Relaxed structures from a DFT study of F on C's site at the Si core of the basal 30° Shockley partial in SiC (P63mc)

They can include metastable forms and reference structures, such as a clean host or a free molecule. Learned potentials proposed many of the starting structures, and made any amorphous part.

The defect in the perfect supercell (C447FSi448, charge +2, net moment 1 μB), relaxed in r2SCAN:
896
Lattice="18.6574 -20.1532 -1.5388 18.6574 20.1532 1.5388 0 0 12.3107" pbc="T T T"
C 17.765 -15.706 0.026
Si 15.966 -15.088 0.007
Si 21.347 -15.083 0.032
C 15.99 -13.217 0.003
C 21.327 -13.214 0.008
Si 14.207 -12.586 0.002
Si 19.549 -12.587 0.005
Si 24.883 -12.59 0.005
C 14.214 -10.698 0.001
C 19.545 -10.701 0.002
C 24.877 -10.699 0.003
Si 10.659 -10.076 0.001
Si 15.99 -10.072 0.002
Si 21.325 -10.071 0.003
Si 26.656 -10.075 0.002
C 10.661 -8.188 0.001
C 15.992 -8.188 0.001
C 21.322 -8.187 0.002
C 26.653 -8.188 0.001
Si 7.108 -7.56 0
Si 12.437 -7.556 0.001
Si 17.768 -7.554 0.002
Si 23.1 -7.554 0.002
Si 28.43 -7.558 0
C 7.108 -5.663 0
C 12.438 -5.663 0.001
C 17.769 -5.662 0.001
C 23.099 -5.662 0.001
C 28.429 -5.663 -0.001
Si 5.333 -5.044 -0.001
Si 10.662 -5.039 0.001
Si 15.992 -5.037 0.001
Si 21.322 -5.037 0.001
Si 26.651 -5.039 0
Si 31.979 -5.046 -0.002
C 5.331 -3.151 0
C 10.661 -3.151 0.001
C 15.992 -3.151 0.001
C 26.652 -3.15 -0.001
C 31.981 -3.153 -0.002
C 21.322 -3.15 0
Si 3.56 -2.529 -0.003
Si 8.887 -2.521 0.001
Si 14.216 -2.519 0.001
Si 19.545 -2.518 0.001
Si 24.874 -2.519 0
Si 30.2 -2.522 -0.002
C 35.509 -0.655 -0.012
C 3.554 -0.626 -0.001
C 8.884 -0.625 0.002
C 14.215 -0.625 0.001
C 19.545 -0.625 0.001
C 24.876 -0.624 0
C 30.207 -0.625 -0.002
Si 5.342 -0.004 0.002
Si 10.665 -0.001 0.002
Si 15.993 -0.001 0.001
Si 21.322 0 0
Si 26.649 -0.001 -0.001
Si 17.676 -17.522 0.233
C 15.101 -15.738 1.542
C 20.438 -15.73 1.548
C 13.326 -13.225 1.54
C 18.66 -13.214 1.547
C 23.991 -13.223 1.544
Si 16.878 -12.584 1.545
Si 22.22 -12.582 1.55
C 11.549 -10.7 1.54
C 16.88 -10.698 1.542
C 22.212 -10.695 1.543
Si 13.324 -10.073 1.541
Si 18.657 -10.071 1.542
Si 23.992 -10.071 1.542
C 7.996 -8.189 1.539
C 13.326 -8.188 1.54
C 18.658 -8.187 1.541
C 23.988 -8.186 1.541
C 29.318 -8.189 1.539
Si 9.773 -7.558 1.54
Si 15.103 -7.555 1.54
Si 20.434 -7.553 1.541
Si 25.765 -7.555 1.54
C 9.773 -5.663 1.54
C 15.103 -5.663 1.54
C 20.434 -5.662 1.54
C 25.764 -5.662 1.539
C 31.094 -5.664 1.537
Si 7.998 -5.041 1.54
Si 13.327 -5.038 1.54
Si 18.657 -5.037 1.54
Si 23.987 -5.037 1.539
Si 29.315 -5.041 1.538
C 7.996 -3.15 1.54
C 13.326 -3.151 1.54
C 18.657 -3.15 1.54
C 29.317 -3.151 1.537
C 23.987 -3.15 1.539
Si 6.223 -2.523 1.54
Si 11.551 -2.52 1.54
Si 16.88 -2.519 1.54
Si 22.21 -2.518 1.539
Si 27.538 -2.52 1.538
Si 32.863 -2.527 1.537
C 0.879 -0.6 1.519
C 6.219 -0.624 1.541
C 11.55 -0.625 1.541
C 16.88 -0.625 1.54
C 22.21 -0.624 1.539
C 27.541 -0.625 1.538
C 32.875 -0.624 1.535
Si 2.681 -0.008 1.534
Si 8.002 -0.002 1.541
Si 13.329 -0.001 1.54
Si 18.657 -0.001 1.54
Si 23.986 0 1.538
Si 29.313 -0.002 1.537
Si 34.644 -0.016 1.544
C 7.999 1.888 1.543
C 13.327 1.887 1.54
C 18.657 1.888 1.539
C 23.987 1.888 1.538
C 29.319 1.887 1.537
C 34.663 1.884 1.528
Si 9.78 2.52 1.542
Si 15.105 2.518 1.54
Si 20.434 2.519 1.539
Si 25.761 2.519 1.538
Si 31.087 2.521 1.536
C 4.451 4.418 1.549
C 9.775 4.414 1.541
C 15.104 4.413 1.54
C 20.434 4.413 1.539
C 25.764 4.414 1.538
C 31.095 4.414 1.539
Si 8.004 5.041 1.543
Si 13.329 5.037 1.54
Si 18.657 5.036 1.539
Si 23.986 5.037 1.538
Si 29.312 5.04 1.539
C 7.998 6.927 1.542
C 13.327 6.926 1.54
C 18.658 6.926 1.539
C 23.988 6.926 1.539
C 29.318 6.926 1.539
Si 11.552 7.557 1.541
Si 16.881 7.554 1.539
Si 22.21 7.555 1.538
Si 27.539 7.558 1.539
C 11.55 9.451 1.54
C 16.88 9.451 1.538
C 22.211 9.452 1.538
C 27.542 9.452 1.539
Si 13.327 10.072 1.539
Si 18.657 10.07 1.538
Si 23.988 10.073 1.539
C 13.325 11.963 1.538
C 18.657 11.963 1.537
C 23.988 11.964 1.539
Si 15.101 12.588 1.537
Si 20.434 12.588 1.538
C 15.101 14.486 1.536
C 20.434 14.489 1.537
Si 18.656 15.096 1.535
C 18.653 17.006 1.53
Si 16.851 17.586 1.533
C 18.675 -18.269 1.569
Si 20.451 -17.616 1.565
Si 18.672 -15.082 1.572
C 2.688 1.885 1.573
Si 4.488 2.53 1.56
Si 17.761 -17.624 3.11
C 17.771 -15.735 3.088
Si 15.987 -15.105 3.084
Si 21.335 -15.104 3.092
C 15.992 -13.224 3.08
C 21.325 -13.222 3.084
Si 14.211 -12.59 3.08
Si 19.552 -12.581 3.088
Si 24.883 -12.59 3.083
C 14.215 -10.7 3.079
C 19.547 -10.696 3.082
C 24.877 -10.699 3.081
Si 10.659 -10.076 3.079
Si 15.99 -10.071 3.081
Si 21.325 -10.069 3.082
Si 26.656 -10.075 3.08
C 10.661 -8.188 3.078
C 15.992 -8.187 3.08
C 21.323 -8.185 3.08
C 26.653 -8.188 3.079
Si 7.108 -7.559 3.078
Si 12.437 -7.556 3.079
Si 17.768 -7.554 3.08
Si 23.1 -7.553 3.079
Si 28.43 -7.558 3.078
C 7.107 -5.663 3.078
C 12.438 -5.663 3.079
C 17.769 -5.662 3.079
C 23.099 -5.661 3.078
C 28.429 -5.663 3.077
Si 5.332 -5.043 3.078
Si 10.662 -5.039 3.079
Si 15.992 -5.037 3.079
Si 21.322 -5.036 3.079
Si 26.651 -5.039 3.077
Si 31.98 -5.045 3.076
C 10.661 -3.151 3.079
C 15.992 -3.151 3.079
C 26.652 -3.15 3.077
C 31.981 -3.151 3.075
C 5.33 -3.15 3.077
C 21.322 -3.15 3.078
Si 3.558 -2.524 3.08
Si 8.887 -2.52 3.079
Si 14.216 -2.519 3.079
Si 19.545 -2.518 3.079
Si 24.874 -2.519 3.077
Si 30.201 -2.522 3.076
C 3.549 -0.623 3.075
C 8.884 -0.625 3.08
C 14.215 -0.625 3.079
C 19.545 -0.624 3.078
C 24.876 -0.624 3.077
C 30.207 -0.625 3.075
C 35.537 -0.626 3.073
Si 5.338 -0.004 3.081
Si 10.665 -0.001 3.08
Si 15.993 -0.001 3.079
Si 21.321 0 3.078
Si 26.65 -0.001 3.077
Si 31.977 -0.005 3.076
C 5.342 1.887 3.092
C 10.662 1.888 3.081
C 15.992 1.887 3.079
C 21.322 1.888 3.078
C 26.652 1.888 3.076
C 31.982 1.885 3.073
Si 7.124 2.522 3.086
Si 12.442 2.519 3.08
Si 17.769 2.518 3.078
Si 23.098 2.519 3.077
Si 28.425 2.52 3.076
Si 33.742 2.526 3.092
C 7.113 4.415 3.083
C 12.439 4.413 3.079
C 17.769 4.413 3.078
C 23.099 4.414 3.077
C 28.429 4.414 3.077
Si 5.345 5.047 3.09
Si 10.666 5.038 3.08
Si 15.993 5.036 3.078
Si 21.322 5.036 3.078
Si 26.649 5.038 3.077
Si 31.973 5.044 3.08
C 10.662 6.926 3.08
C 15.992 6.925 3.078
C 21.323 6.926 3.077
C 26.653 6.926 3.078
Si 8.889 7.559 3.081
Si 14.216 7.555 3.079
Si 19.546 7.555 3.077
Si 24.875 7.557 3.078
Si 30.202 7.561 3.079
C 8.885 9.453 3.08
C 14.215 9.451 3.078
C 19.546 9.451 3.077
C 24.877 9.452 3.078
Si 10.662 10.075 3.079
Si 15.992 10.071 3.077
Si 21.323 10.072 3.077
Si 26.652 10.075 3.078
C 15.991 11.963 3.076
C 21.323 11.964 3.077
Si 12.437 12.592 3.077
Si 17.768 12.587 3.076
Si 23.1 12.592 3.077
C 17.767 14.489 3.075
C 23.099 14.491 3.077
Si 15.986 15.098 3.078
Si 21.324 15.105 3.077
C 15.985 16.993 3.079
C 21.322 17.006 3.075
Si 19.549 17.607 3.079
C 18.664 -18.27 4.618
Si 20.442 -17.629 4.625
C 15.103 -15.74 4.618
C 20.436 -15.737 4.624
Si 18.663 -15.104 4.625
C 13.326 -13.227 4.618
C 18.658 -13.223 4.622
C 23.99 -13.225 4.621
Si 16.879 -12.588 4.62
Si 22.218 -12.587 4.622
C 11.55 -10.701 4.617
C 16.881 -10.7 4.619
C 22.212 -10.698 4.621
Si 13.324 -10.074 4.618
Si 18.657 -10.071 4.621
Si 23.991 -10.072 4.62
C 7.996 -8.189 4.617
C 13.327 -8.188 4.618
C 18.657 -8.187 4.619
C 23.988 -8.187 4.618
C 29.318 -8.189 4.617
Si 9.773 -7.558 4.617
Si 15.103 -7.555 4.619
Si 20.434 -7.553 4.619
Si 25.765 -7.556 4.617
C 9.773 -5.663 4.617
C 15.103 -5.663 4.618
C 20.434 -5.662 4.618
C 25.764 -5.662 4.616
C 31.094 -5.664 4.614
Si 7.997 -5.041 4.617
Si 13.327 -5.038 4.618
Si 18.657 -5.037 4.618
Si 23.987 -5.037 4.617
Si 29.315 -5.041 4.615
C 7.996 -3.151 4.617
C 13.326 -3.151 4.618
C 18.657 -3.15 4.617
C 29.317 -3.151 4.615
C 23.987 -3.15 4.616
Si 6.223 -2.522 4.618
Si 11.551 -2.52 4.618
Si 16.88 -2.519 4.618
Si 22.21 -2.518 4.617
Si 27.538 -2.52 4.615
Si 32.867 -2.525 4.614
C 0.889 -0.625 4.605
C 6.218 -0.625 4.619
C 11.55 -0.625 4.618
C 16.88 -0.625 4.617
C 22.21 -0.624 4.617
C 27.541 -0.625 4.615
C 32.871 -0.626 4.613
Si 2.669 -0.001 4.618
Si 8.001 -0.002 4.619
Si 13.329 -0.001 4.618
Si 18.657 -0.001 4.617
Si 23.986 -0.001 4.616
Si 29.313 -0.002 4.614
Si 34.641 -0.006 4.617
C 2.671 1.89 4.627
C 8 1.887 4.623
C 13.327 1.887 4.618
C 18.657 1.888 4.617
C 23.987 1.888 4.616
C 29.317 1.887 4.614
C 34.65 1.888 4.615
Si 4.454 2.524 4.628
Si 9.78 2.519 4.621
Si 15.105 2.518 4.618
Si 20.434 2.519 4.617
Si 25.761 2.519 4.615
Si 31.086 2.521 4.616
C 4.446 4.417 4.623
C 9.775 4.414 4.62
C 15.104 4.413 4.617
C 20.434 4.413 4.616
C 25.764 4.414 4.616
C 31.094 4.414 4.617
Si 8.004 5.041 4.622
Si 13.329 5.037 4.618
Si 18.657 5.036 4.617
Si 23.986 5.037 4.616
Si 29.312 5.04 4.617
C 7.998 6.927 4.62
C 13.327 6.925 4.618
C 18.657 6.926 4.616
C 23.988 6.926 4.616
C 29.318 6.926 4.617
Si 11.552 7.557 4.618
Si 16.881 7.554 4.617
Si 22.21 7.556 4.616
Si 27.539 7.558 4.617
C 11.55 9.451 4.618
C 16.881 9.451 4.616
C 22.211 9.452 4.616
C 27.542 9.452 4.617
Si 13.327 10.073 4.617
Si 18.657 10.071 4.616
Si 23.988 10.074 4.616
C 13.325 11.963 4.616
C 18.657 11.963 4.615
C 23.988 11.965 4.616
Si 15.101 12.588 4.616
Si 20.434 12.59 4.615
C 15.101 14.486 4.615
C 20.434 14.49 4.615
Si 18.657 15.104 4.614
C 18.656 17.005 4.612
Si 16.875 17.622 4.615
Si 18.646 20.144 4.621
Si 17.758 -17.631 6.126
C 35.537 -0.627 6.149
C 17.769 -15.741 6.161
Si 15.987 -15.109 6.155
Si 21.333 -15.107 6.156
C 15.992 -13.227 6.158
C 21.324 -13.225 6.161
Si 14.211 -12.592 6.156
Si 19.549 -12.59 6.16
Si 24.883 -12.591 6.159
C 14.215 -10.701 6.157
C 19.546 -10.701 6.16
C 24.877 -10.699 6.158
Si 10.66 -10.076 6.156
Si 15.99 -10.073 6.157
Si 21.324 -10.071 6.159
Si 26.656 -10.075 6.157
C 10.661 -8.189 6.156
C 15.992 -8.189 6.157
C 21.322 -8.187 6.157
C 26.653 -8.188 6.156
Si 7.108 -7.559 6.155
Si 12.438 -7.557 6.157
Si 17.768 -7.554 6.158
Si 23.1 -7.554 6.157
Si 28.43 -7.558 6.155
C 7.107 -5.663 6.156
C 12.438 -5.663 6.157
C 17.769 -5.663 6.157
C 23.099 -5.662 6.156
C 28.429 -5.663 6.154
Si 5.333 -5.043 6.155
Si 10.662 -5.039 6.156
Si 15.992 -5.037 6.157
Si 21.322 -5.037 6.156
Si 26.651 -5.039 6.155
Si 31.98 -5.044 6.153
C 5.331 -3.151 6.155
C 10.661 -3.151 6.157
C 15.992 -3.151 6.157
C 26.652 -3.15 6.154
C 31.982 -3.152 6.152
C 21.322 -3.15 6.156
Si 3.558 -2.524 6.154
Si 8.887 -2.521 6.156
Si 14.216 -2.519 6.157
Si 19.545 -2.518 6.156
Si 24.874 -2.519 6.155
Si 30.201 -2.522 6.153
C 3.553 -0.624 6.155
C 8.884 -0.625 6.158
C 14.215 -0.625 6.157
C 19.545 -0.624 6.156
C 24.875 -0.625 6.155
C 30.204 -0.626 6.153
Si 5.335 -0.002 6.158
Si 10.665 -0.001 6.157
Si 15.993 -0.001 6.156
Si 21.322 0 6.156
Si 26.649 -0.001 6.154
Si 31.975 -0.004 6.151
C 5.333 1.888 6.163
C 10.663 1.887 6.159
C 15.992 1.887 6.156
C 21.322 1.888 6.155
C 26.651 1.888 6.154
C 31.98 1.887 6.152
Si 7.115 2.521 6.16
Si 12.442 2.519 6.157
Si 17.769 2.518 6.156
Si 23.098 2.519 6.155
Si 28.423 2.519 6.153
Si 33.747 2.521 6.152
C 7.11 4.414 6.16
C 12.44 4.413 6.157
C 17.769 4.413 6.156
C 23.099 4.414 6.155
C 28.429 4.414 6.155
Si 5.34 5.043 6.161
Si 10.666 5.038 6.158
Si 15.993 5.036 6.156
Si 21.322 5.036 6.155
Si 26.649 5.038 6.155
Si 31.977 5.042 6.156
C 10.663 6.926 6.157
C 15.992 6.925 6.156
C 21.323 6.926 6.155
C 26.653 6.926 6.155
Si 8.889 7.559 6.158
Si 14.216 7.555 6.156
Si 19.546 7.555 6.155
Si 24.875 7.557 6.155
Si 30.203 7.56 6.156
C 8.885 9.453 6.157
C 14.215 9.451 6.155
C 19.546 9.451 6.154
C 24.877 9.452 6.155
Si 10.663 10.075 6.156
Si 15.992 10.071 6.155
Si 21.323 10.072 6.154
Si 26.652 10.076 6.155
C 15.992 11.963 6.154
C 21.323 11.964 6.154
Si 12.437 12.592 6.154
Si 17.768 12.589 6.153
Si 23.1 12.592 6.155
C 17.768 14.489 6.151
C 23.099 14.49 6.155
Si 15.989 15.106 6.153
Si 21.325 15.108 6.155
C 15.99 17.001 6.151
C 21.323 17.003 6.153
Si 19.549 17.627 6.153
C 18.657 -18.279 7.667
Si 20.437 -17.622 7.692
C 15.102 -15.742 7.695
C 20.438 -15.736 7.701
Si 18.668 -15.109 7.689
C 13.327 -13.227 7.695
C 18.656 -13.232 7.702
C 23.99 -13.225 7.698
Si 16.878 -12.592 7.695
Si 22.219 -12.584 7.694
C 11.55 -10.701 7.695
C 16.881 -10.703 7.697
C 22.212 -10.697 7.697
Si 13.325 -10.075 7.695
Si 18.657 -10.073 7.697
Si 23.991 -10.072 7.697
C 7.996 -8.189 7.694
C 13.327 -8.189 7.696
C 18.657 -8.189 7.697
C 23.988 -8.187 7.696
C 29.318 -8.189 7.694
Si 9.773 -7.558 7.695
Si 15.103 -7.556 7.696
Si 20.434 -7.554 7.696
Si 25.765 -7.556 7.695
C 9.773 -5.663 7.695
C 15.103 -5.663 7.696
C 20.434 -5.662 7.695
C 25.764 -5.662 7.694
C 31.093 -5.665 7.691
Si 7.998 -5.041 7.694
Si 13.327 -5.038 7.695
Si 18.657 -5.037 7.696
Si 23.987 -5.037 7.695
Si 29.315 -5.042 7.692
C 7.996 -3.151 7.695
C 13.326 -3.151 7.695
C 18.657 -3.15 7.695
C 23.987 -3.15 7.694
C 29.316 -3.152 7.692
Si 6.223 -2.522 7.694
Si 11.551 -2.52 7.695
Si 16.88 -2.519 7.695
Si 22.21 -2.518 7.695
Si 27.537 -2.52 7.693
Si 32.866 -2.526 7.689
C 0.89 -0.631 7.683
C 6.218 -0.625 7.696
C 11.55 -0.625 7.696
C 16.88 -0.625 7.695
C 22.21 -0.624 7.694
C 27.539 -0.625 7.693
C 32.869 -0.627 7.689
Si 2.669 -0.004 7.693
Si 8 -0.002 7.696
Si 13.329 -0.001 7.696
Si 18.657 -0.001 7.695
Si 23.986 -0.001 7.694
Si 29.311 -0.003 7.691
Si 34.638 -0.008 7.682
C 2.665 1.888 7.705
C 7.997 1.887 7.698
C 13.327 1.887 7.696
C 18.657 1.888 7.695
C 23.987 1.888 7.694
C 29.313 1.887 7.691
C 34.644 1.885 7.687
Si 4.449 2.522 7.698
Si 9.778 2.519 7.697
Si 15.105 2.518 7.695
Si 20.434 2.519 7.694
Si 25.761 2.519 7.693
Si 31.08 2.52 7.687
C 4.445 4.415 7.7
C 9.775 4.413 7.697
C 15.104 4.413 7.695
C 20.434 4.413 7.694
C 25.765 4.414 7.694
C 31.094 4.413 7.694
Si 8.003 5.04 7.697
Si 13.329 5.037 7.696
Si 18.657 5.036 7.694
Si 23.986 5.037 7.694
Si 29.312 5.04 7.694
C 7.998 6.927 7.697
C 13.327 6.925 7.695
C 18.658 6.925 7.694
C 23.988 6.926 7.694
C 29.318 6.926 7.694
Si 11.552 7.557 7.696
Si 16.881 7.554 7.694
Si 22.21 7.555 7.694
Si 27.539 7.558 7.694
C 11.55 9.451 7.695
C 16.881 9.45 7.694
C 22.211 9.451 7.693
C 27.542 9.452 7.694
Si 13.327 10.073 7.694
Si 18.657 10.071 7.693
Si 23.988 10.074 7.694
C 13.326 11.963 7.693
C 18.657 11.963 7.692
C 23.988 11.964 7.693
Si 15.102 12.59 7.692
Si 20.434 12.59 7.693
C 15.101 14.488 7.69
C 20.434 14.489 7.692
Si 18.657 15.105 7.69
C 18.656 17 7.687
Si 16.878 17.625 7.689
Si 18.655 20.143 7.686
Si 17.65 -17.61 9.033
C 17.775 -15.779 9.248
Si 15.975 -15.11 9.238
Si 21.343 -15.088 9.22
C 15.996 -13.233 9.235
C 21.326 -13.217 9.236
Si 14.21 -12.593 9.234
Si 19.548 -12.59 9.236
Si 24.883 -12.59 9.236
C 14.217 -10.703 9.234
C 19.545 -10.703 9.237
C 24.877 -10.699 9.236
Si 10.66 -10.076 9.233
Si 15.991 -10.074 9.235
Si 21.324 -10.072 9.236
Si 26.656 -10.075 9.235
C 10.661 -8.189 9.234
C 15.992 -8.19 9.235
C 21.322 -8.188 9.235
C 26.653 -8.188 9.234
Si 7.108 -7.56 9.233
Si 12.437 -7.556 9.234
Si 17.768 -7.554 9.235
Si 23.1 -7.554 9.234
Si 28.43 -7.558 9.233
C 7.108 -5.663 9.233
C 12.438 -5.663 9.234
C 17.768 -5.663 9.234
C 23.099 -5.662 9.234
C 28.429 -5.663 9.232
Si 5.333 -5.044 9.232
Si 10.662 -5.039 9.234
Si 15.992 -5.038 9.234
Si 21.322 -5.037 9.234
Si 26.651 -5.039 9.233
Si 31.979 -5.046 9.229
C 5.332 -3.151 9.233
C 10.661 -3.151 9.234
C 15.992 -3.151 9.234
C 21.322 -3.15 9.234
C 26.652 -3.15 9.232
C 31.979 -3.154 9.228
Si 3.56 -2.527 9.228
Si 8.887 -2.521 9.234
Si 14.216 -2.519 9.234
Si 19.545 -2.518 9.234
Si 24.874 -2.519 9.233
Si 30.199 -2.524 9.23
C 3.551 -0.624 9.235
C 8.884 -0.625 9.235
C 14.215 -0.625 9.234
C 19.545 -0.625 9.234
C 24.875 -0.625 9.233
C 30.202 -0.627 9.23
C 35.533 -0.634 9.223
Si 5.337 -0.005 9.234
Si 10.665 -0.001 9.235
Si 15.993 -0.001 9.234
Si 21.322 0 9.233
Si 26.649 -0.001 9.232
Si 31.97 -0.008 9.225
C 5.331 1.886 9.236
C 10.662 1.887 9.235
C 15.992 1.887 9.234
C 21.322 1.888 9.233
C 26.652 1.888 9.232
C 31.97 1.883 9.227
Si 7.118 2.521 9.236
Si 12.442 2.519 9.235
Si 17.769 2.518 9.233
Si 23.098 2.519 9.233
Si 28.424 2.519 9.232
Si 33.724 2.521 9.206
C 7.11 4.414 9.237
C 12.439 4.413 9.235
C 17.769 4.413 9.233
C 23.099 4.414 9.233
C 28.43 4.413 9.233
Si 5.342 5.045 9.233
Si 10.666 5.038 9.235
Si 15.993 5.036 9.234
Si 21.322 5.036 9.233
Si 26.649 5.038 9.233
Si 31.974 5.042 9.232
C 10.662 6.926 9.235
C 15.992 6.925 9.233
C 21.323 6.926 9.233
C 26.653 6.926 9.233
Si 8.889 7.559 9.236
Si 14.216 7.555 9.234
Si 19.546 7.555 9.233
Si 24.875 7.557 9.233
Si 30.203 7.56 9.233
C 8.885 9.453 9.235
C 14.215 9.451 9.233
C 19.546 9.451 9.232
C 24.877 9.452 9.232
Si 10.662 10.075 9.234
Si 15.992 10.071 9.232
Si 21.323 10.072 9.232
Si 26.652 10.075 9.233
C 15.991 11.962 9.231
C 21.323 11.963 9.231
Si 12.437 12.592 9.232
Si 17.767 12.587 9.229
Si 23.1 12.591 9.232
C 17.766 14.485 9.227
C 23.1 14.489 9.232
Si 15.988 15.104 9.228
Si 21.325 15.106 9.23
C 15.989 16.998 9.226
C 21.323 17.001 9.23
Si 19.549 17.62 9.222
F 18.44 -18.576 10.391
C 0.895 -0.655 10.74
Si 34.625 -0.026 10.747
Si 18.648 20.127 10.742
Si 20.69 -17.522 10.814
C 15.104 -15.737 10.776
C 20.457 -15.707 10.785
Si 18.663 -15.119 10.784
C 13.326 -13.227 10.773
C 18.658 -13.241 10.775
C 23.99 -13.224 10.776
Si 16.879 -12.591 10.774
Si 22.22 -12.584 10.776
C 11.55 -10.701 10.772
C 16.882 -10.703 10.774
C 22.212 -10.697 10.775
Si 13.324 -10.074 10.773
Si 18.657 -10.071 10.774
Si 23.992 -10.072 10.774
C 7.996 -8.189 10.772
C 13.327 -8.189 10.773
C 18.657 -8.188 10.774
C 23.988 -8.187 10.773
C 29.318 -8.189 10.772
Si 9.773 -7.558 10.772
Si 15.103 -7.555 10.773
Si 20.434 -7.554 10.774
Si 25.765 -7.556 10.773
C 9.773 -5.663 10.773
C 15.103 -5.663 10.773
C 20.434 -5.662 10.773
C 25.764 -5.662 10.772
C 31.094 -5.664 10.77
Si 7.998 -5.041 10.772
Si 13.327 -5.038 10.773
Si 18.657 -5.037 10.773
Si 23.987 -5.037 10.772
Si 29.315 -5.042 10.771
C 7.996 -3.151 10.773
C 13.326 -3.151 10.773
C 18.657 -3.15 10.773
C 23.987 -3.15 10.772
C 29.317 -3.151 10.77
Si 6.224 -2.523 10.771
Si 11.551 -2.52 10.773
Si 16.88 -2.519 10.773
Si 22.21 -2.518 10.772
Si 27.537 -2.52 10.771
Si 32.859 -2.531 10.766
C 6.219 -0.625 10.773
C 11.55 -0.625 10.774
C 16.88 -0.625 10.773
C 22.21 -0.624 10.772
C 27.54 -0.625 10.771
C 32.863 -0.631 10.765
Si 2.676 -0.016 10.775
Si 8.002 -0.002 10.774
Si 13.329 -0.001 10.773
Si 18.657 -0.001 10.773
Si 23.986 -0.001 10.772
Si 29.312 -0.002 10.77
C 2.652 1.884 10.783
C 7.998 1.888 10.775
C 13.327 1.887 10.773
C 18.657 1.888 10.772
C 23.987 1.888 10.771
C 29.317 1.887 10.771
C 34.621 1.874 10.755
Si 4.471 2.527 10.772
Si 9.78 2.52 10.774
Si 15.105 2.518 10.773
Si 20.434 2.519 10.772
Si 25.761 2.519 10.771
Si 31.086 2.52 10.77
C 4.446 4.416 10.776
C 9.774 4.414 10.774
C 15.104 4.413 10.773
C 20.434 4.413 10.772
C 25.764 4.414 10.771
C 31.095 4.413 10.772
Si 8.003 5.041 10.775
Si 13.329 5.037 10.773
Si 18.657 5.036 10.772
Si 23.986 5.037 10.771
Si 29.312 5.039 10.772
C 7.997 6.927 10.775
C 13.327 6.925 10.773
C 18.657 6.926 10.772
C 23.988 6.926 10.771
C 29.318 6.926 10.772
Si 11.552 7.557 10.774
Si 16.881 7.554 10.772
Si 22.21 7.555 10.771
Si 27.539 7.558 10.772
C 11.55 9.451 10.773
C 16.88 9.45 10.771
C 22.211 9.451 10.771
C 27.542 9.452 10.772
Si 13.327 10.072 10.772
Si 18.657 10.07 10.771
Si 23.988 10.073 10.771
C 13.325 11.963 10.771
C 18.657 11.963 10.77
C 23.988 11.963 10.771
Si 15.101 12.588 10.769
Si 20.435 12.588 10.77
C 15.1 14.485 10.766
C 20.434 14.486 10.769
Si 18.656 15.096 10.764
C 18.654 16.991 10.758
Si 16.874 17.616 10.762
Si 31.977 -0.004 12.308
C 5.334 1.889 12.317
C 10.662 1.888 12.313
C 15.992 1.887 12.312
C 21.322 1.888 12.311
C 26.652 1.888 12.31
C 31.988 1.887 12.309
Si 7.122 2.522 12.314
Si 12.442 2.519 12.312
Si 17.769 2.518 12.311
Si 23.098 2.519 12.31
Si 28.424 2.519 12.31
Si 33.749 2.53 12.306
C 7.11 4.415 12.314
C 12.439 4.413 12.312
C 17.769 4.413 12.311
C 23.099 4.414 12.31
C 28.43 4.414 12.31
Si 5.343 5.047 12.316
Si 10.666 5.038 12.313
Si 15.993 5.036 12.311
Si 21.322 5.036 12.31
Si 26.649 5.038 12.31
Si 31.971 5.043 12.312
C 10.662 6.926 12.313
C 15.992 6.925 12.311
C 21.323 6.926 12.31
C 26.653 6.926 12.311
Si 8.889 7.559 12.313
Si 14.216 7.555 12.311
Si 19.546 7.555 12.31
Si 24.875 7.557 12.31
Si 30.202 7.56 12.311
C 8.885 9.453 12.313
C 14.215 9.451 12.311
C 19.546 9.451 12.31
C 24.877 9.452 12.31
Si 10.662 10.075 12.312
Si 15.992 10.071 12.31
Si 21.323 10.072 12.31
Si 26.652 10.075 12.311
C 15.991 11.962 12.309
C 21.323 11.963 12.309
Si 12.437 12.592 12.31
Si 17.768 12.586 12.308
Si 23.102 12.59 12.31
C 17.767 14.487 12.306
C 23.102 14.487 12.31
Si 15.985 15.096 12.304
Si 21.328 15.098 12.307
C 15.983 16.991 12.3
C 21.329 16.993 12.307
Si 19.557 17.586 12.283
Si 18.632 19.862 13.804
